Relaxed point defects in ZnZr8N4 (I4/m)

Each is one defect in a periodic cell, named by the atoms that it adds and removes. Nearby atoms may have rearranged, and its site needn't be the most stable one. Unless it was free, the lattice is the bulk crystal's, which may come from another functional.

Mo in place of one Zn atom (MoN20Zn4Zr40), relaxed in PBEsol:
65
Lattice="0 11.2231 0 5.6116 -5.6116 8.1531 22.4463 0 16.3062" pbc="T T T"
Mo 0 0 0
Zr 2.011 1.6 1.611
N 2.041 3.871 1.633
Zr 1.786 6.081 1.625
Zr 1.6 9.212 1.611
Zr 3.815 -0.46 3.258
N 3.573 1.738 3.267
Zr 3.557 3.976 3.262
Zr 3.976 7.666 3.262
N 3.874 -2.039 4.886
Zr 5.151 1.797 4.895
Zr 6.072 9.426 4.895
Zn 5.612 5.612 4.979
Zr 7.398 0.469 6.528
Zr 7.211 3.6 6.542
Zr 7.623 7.211 6.542
N 7.653 9.483 6.52
Zr 6.086 -1.836 8.153
Zr 9.174 -1.626 8.153
N 7.349 2.037 8.153
Zr 9.597 2.049 8.153
Zr 9.387 5.137 8.153
N 9.186 7.349 8.153
Zn 11.223 0 9.786
N 9.483 3.57 9.786
Zr 11.693 3.826 9.778
Zr 10.754 7.398 9.778
N 12.964 7.653 9.786
Zr 12.858 -2.054 11.415
Zr 13.278 1.635 11.415
N 13.262 3.874 11.42
Zr 13.02 6.072 11.411
N 15.097 9.184 11.42
N 12.961 -3.573 13.039
Zr 15.038 -0.46 13.048
N 14.796 1.738 13.039
Zr 14.78 3.976 13.044
Zr 15.199 7.666 13.044
N 15.094 -2.041 14.673
Zr 17.304 -1.786 14.681
Zr 16.365 1.786 14.681
N 18.575 2.041 14.673
Zn 16.835 5.612 14.673
N 18.872 -1.738 16.306
Zr 18.671 0.474 16.306
Zr 18.461 3.563 16.306
N 20.709 3.575 16.306
Zr 18.883 7.238 16.306
Zr 21.972 7.448 16.306
N 20.405 -3.871 17.939
Zr 20.435 -1.6 17.917
Zr 20.847 2.011 17.917
Zr 20.66 5.142 17.931
Zn 22.446 0 19.48
Zr 21.986 -3.815 19.564
Zr 22.907 3.815 19.564
N 24.184 7.65 19.573
Zr 24.082 -2.054 21.197
Zr 24.501 1.635 21.197
N 24.485 3.874 21.192
Zr 24.243 6.072 21.201
Zr 26.458 -3.6 22.848
Zr 26.272 -0.469 22.834
N 26.017 1.741 22.827
Zr 26.047 4.012 22.848
